Relaxed structures: Fm-3m Ni(100) on Pm-3m PrMg(100)

5 cells of Ni(100) on 2 of PrMg(100), with [031] along [011]; the film is strained by +0.8% and +0.8% in the plane and −0.9% along its normal. The learned potential PET-MAD placed the film on the substrate, for up to three pairs of terminations. DFT then relaxed up to 6 Å on each side of the interface, with the rest of the substrate held and the rest of the film rigid, and the same atoms of each slab alone.

The interface (Mg6Ni35Pr6), relaxed in r2SCAN+rVV10:
47
Lattice="3.9095 3.9095 0 -3.9095 3.9095 0 0 0 35.84" pbc="T T F"
Mg -1.953 5.856 6.581
Mg 1.957 5.856 6.581
Pr 0 3.906 8.614
Pr 0 7.815 8.614
Mg -1.954 5.86 10.634
Mg 1.955 5.86 10.634
Pr 0 3.905 12.608
Pr 0.001 7.815 12.608
Mg -1.953 5.862 14.523
Mg 1.955 5.859 14.56
Pr -3.905 3.906 16.751
Pr -0.001 3.904 16.751
Ni 1.943 5.874 18.783
Ni 0.395 1.257 18.998
Ni 1.234 3.512 19.004
Ni -1.259 4.329 18.996
Ni -0.421 6.584 19.001
Ni -0.434 2.765 20.641
Ni -2.765 3.499 20.64
Ni 2.742 4.341 20.642
Ni 0.408 5.076 20.642
Ni 1.942 1.964 20.703
Ni 0.374 1.187 22.37
Ni 1.164 3.534 22.37
Ni -1.188 4.306 22.37
Ni 1.942 5.875 22.372
Ni -0.399 6.654 22.37
Ni 1.942 1.965 24.084
Ni -0.403 2.747 24.084
Ni -2.749 3.529 24.084
Ni 2.724 4.311 24.084
Ni 0.379 5.093 24.084
Ni 0.379 1.183 25.804
Ni 1.16 3.529 25.804
Ni -1.185 4.311 25.804
Ni 1.942 5.875 25.804
Ni -0.403 6.657 25.804
Ni 1.942 1.965 27.523
Ni -0.403 2.747 27.523
Ni -2.749 3.529 27.523
Ni 2.724 4.311 27.523
Ni 0.379 5.093 27.523
Ni 0.379 1.183 29.242
Ni 1.16 3.529 29.242
Ni -1.185 4.311 29.242
Ni 1.942 5.875 29.242
Ni -0.403 6.657 29.242

The strained slab of Fm-3m Ni(100) alone (Ni35), relaxed in r2SCAN+rVV10:
35
Lattice="3.9095 3.9095 0 -3.9095 3.9095 0 0 0 24" pbc="T T F"
Ni 0.379 1.183 6.894
Ni 1.161 3.529 6.894
Ni -1.185 4.311 6.894
Ni 1.942 5.874 6.894
Ni -0.403 6.656 6.894
Ni 1.942 1.965 8.547
Ni -0.403 2.747 8.547
Ni -2.749 3.529 8.547
Ni 2.724 4.311 8.547
Ni 0.379 5.093 8.547
Ni 0.379 1.183 10.282
Ni 1.161 3.529 10.282
Ni -1.185 4.311 10.282
Ni 1.942 5.874 10.282
Ni -0.403 6.656 10.282
Ni 1.942 1.965 12
Ni -0.403 2.747 12
Ni -2.749 3.529 12
Ni 2.724 4.311 12
Ni 0.379 5.093 12
Ni 0.379 1.183 13.719
Ni 1.161 3.529 13.719
Ni -1.185 4.311 13.719
Ni 1.942 5.874 13.719
Ni -0.403 6.656 13.719
Ni 1.942 1.965 15.438
Ni -0.403 2.747 15.438
Ni -2.749 3.529 15.438
Ni 2.724 4.311 15.438
Ni 0.379 5.093 15.438
Ni 0.379 1.183 17.158
Ni 1.161 3.529 17.158
Ni -1.185 4.311 17.158
Ni 1.942 5.874 17.158
Ni -0.403 6.656 17.158

The interface (Mg6Ni35Pr6), relaxed in r2SCAN+rVV10:
47
Lattice="3.9095 3.9095 0 -3.9095 3.9095 0 0 0 34.56" pbc="T T F"
Pr -0.004 3.908 6.684
Pr 3.906 3.908 6.684
Mg 1.954 1.954 8.566
Mg 1.953 5.864 8.566
Pr -0.004 3.911 10.569
Pr 3.905 3.911 10.569
Mg 1.71 5.717 12.664
Mg -1.715 6.015 12.665
Pr 0.239 0.395 14.642
Pr -0.245 3.522 14.64
Mg 1.433 5.539 15.821
Mg -1.441 6.198 15.822
Ni 1.093 1.524 17.612
Ni -1.104 2.396 17.612
Ni 1.95 3.914 17.617
Ni -0.399 4.671 17.56
Ni 0.389 7.067 17.56
Ni -0.415 0.779 19.303
Ni 0.404 3.14 19.303
Ni -1.96 3.915 19.275
Ni 1.163 5.489 19.265
Ni -1.174 6.249 19.265
Ni 1.172 1.569 20.997
Ni -1.183 2.351 20.997
Ni 1.949 3.915 21.005
Ni -0.396 4.699 20.996
Ni 0.385 7.04 20.996
Ni -0.396 0.787 22.714
Ni 0.386 3.133 22.714
Ni -1.96 3.915 22.714
Ni 1.167 5.479 22.714
Ni -1.178 6.26 22.714
Ni 1.167 1.569 24.433
Ni -1.178 2.351 24.433
Ni 1.949 3.915 24.433
Ni -0.396 4.697 24.433
Ni 0.386 7.042 24.433
Ni -0.396 0.787 26.152
Ni 0.386 3.133 26.152
Ni -1.96 3.915 26.152
Ni 1.167 5.479 26.152
Ni -1.178 6.26 26.152
Ni 1.167 1.569 27.872
Ni -1.178 2.351 27.872
Ni 1.949 3.915 27.872
Ni -0.396 4.697 27.872
Ni 0.386 7.042 27.872
